Relaxed structures: P63/mmc BN(0001) on P63/m Si3N4(10-10)

12 cells of BN(0001) on 3 of Si3N4(10-10), with [1-210] along [1-210]; the film is strained by +1.2% and +0.5% in the plane and +0.6% along its normal. The learned potential PET-MAD placed the film on the substrate, for up to three pairs of terminations. DFT then relaxed up to 6 Å on each side of the interface, with the rest of the substrate held and the rest of the film rigid, and the same atoms of each slab alone.

The strained slab of P63/mmc BN(0001) alone (72 B and 72 N atoms), relaxed in r2SCAN+rVV10:
144
Lattice="0 7.5971 0 -8.7082 0 0 0 0 30.24" pbc="T T F"
N -6.538 0.211 6.761
B -5.085 0.211 6.761
N -2.183 0.211 6.761
B -0.73 0.211 6.762
B -7.261 1.478 6.761
N -4.361 1.477 6.761
B -2.907 1.477 6.761
N -0.007 1.477 6.761
N -6.538 2.744 6.761
B -5.084 2.743 6.762
N -2.184 2.743 6.761
B -0.73 2.743 6.762
B -7.261 4.01 6.762
N -4.361 4.009 6.761
B -2.907 4.009 6.761
N -0.007 4.009 6.761
N -6.538 5.276 6.761
B -5.084 5.276 6.761
N -2.184 5.276 6.761
B -0.73 5.275 6.761
B -7.262 6.542 6.762
N -4.361 6.542 6.761
B -2.907 6.542 6.761
N -0.007 6.542 6.761
B -6.545 0.217 10.111
N -5.092 0.217 10.111
B -2.19 0.217 10.111
N -0.737 0.217 10.111
N -7.269 1.483 10.111
B -4.367 1.483 10.111
N -2.914 1.483 10.111
B -0.014 1.483 10.11
B -6.545 2.749 10.111
N -5.091 2.749 10.111
B -2.191 2.75 10.11
N -0.737 2.749 10.111
N -7.269 4.016 10.111
B -4.368 4.015 10.11
N -2.914 4.016 10.11
B -0.013 4.015 10.111
B -6.545 5.282 10.111
N -5.092 5.282 10.111
B -2.191 5.282 10.111
N -0.738 5.281 10.111
N -7.268 6.547 10.111
B -4.368 6.548 10.111
N -2.914 6.548 10.111
B -0.013 6.548 10.111
N -6.548 0.221 13.493
B -5.095 0.221 13.494
N -2.194 0.221 13.493
B -0.741 0.221 13.494
B -7.272 1.487 13.494
N -4.371 1.487 13.493
B -2.918 1.487 13.494
N -0.017 1.487 13.493
N -6.548 2.753 13.493
B -5.095 2.753 13.494
N -2.194 2.753 13.493
B -0.741 2.753 13.494
B -7.272 4.019 13.494
N -4.371 4.019 13.493
B -2.918 4.019 13.494
N -0.017 4.019 13.493
N -6.548 5.285 13.493
B -5.095 5.285 13.494
N -2.194 5.285 13.493
B -0.741 5.285 13.494
B -7.272 6.551 13.494
N -4.371 6.551 13.493
B -2.918 6.551 13.494
N -0.017 6.551 13.493
B -6.549 0.222 16.749
N -5.096 0.221 16.75
B -2.195 0.222 16.749
N -0.742 0.221 16.75
N -7.273 1.488 16.75
B -4.372 1.488 16.749
N -2.919 1.488 16.75
B -0.018 1.488 16.749
B -6.549 2.754 16.749
N -5.096 2.754 16.75
B -2.195 2.754 16.749
N -0.742 2.754 16.75
N -7.273 4.02 16.75
B -4.372 4.02 16.749
N -2.919 4.02 16.75
B -0.018 4.02 16.749
B -6.549 5.286 16.749
N -5.096 5.286 16.75
B -2.195 5.286 16.749
N -0.742 5.286 16.75
N -7.273 6.552 16.75
B -4.372 6.552 16.749
N -2.919 6.552 16.75
B -0.018 6.552 16.749
N -6.551 0.206 20.137
B -5.098 0.206 20.137
N -2.197 0.206 20.137
B -0.743 0.206 20.137
B -7.274 1.472 20.137
N -4.374 1.472 20.137
B -2.92 1.472 20.137
N -0.02 1.472 20.137
N -6.551 2.739 20.137
B -5.098 2.738 20.137
N -2.197 2.739 20.137
B -0.743 2.738 20.137
B -7.274 4.004 20.137
N -4.374 4.005 20.137
B -2.92 4.004 20.137
N -0.02 4.005 20.137
N -6.551 5.271 20.137
B -5.098 5.27 20.137
N -2.197 5.271 20.137
B -0.743 5.27 20.137
B -7.274 6.537 20.137
N -4.374 6.537 20.137
B -2.92 6.537 20.137
N -0.02 6.537 20.137
B -6.535 0.217 23.478
N -5.082 0.217 23.479
B -2.181 0.217 23.478
N -0.728 0.217 23.479
N -7.259 1.484 23.479
B -4.358 1.484 23.478
N -2.905 1.484 23.479
B -0.004 1.484 23.478
B -6.535 2.75 23.478
N -5.082 2.75 23.479
B -2.181 2.75 23.478
N -0.728 2.75 23.479
N -7.259 4.016 23.479
B -4.358 4.016 23.478
N -2.905 4.016 23.479
B -0.004 4.016 23.478
B -6.535 5.282 23.478
N -5.082 5.282 23.479
B -2.181 5.282 23.478
N -0.728 5.282 23.479
N -7.259 6.548 23.479
B -4.358 6.548 23.478
N -2.905 6.548 23.479
B -0.004 6.548 23.478
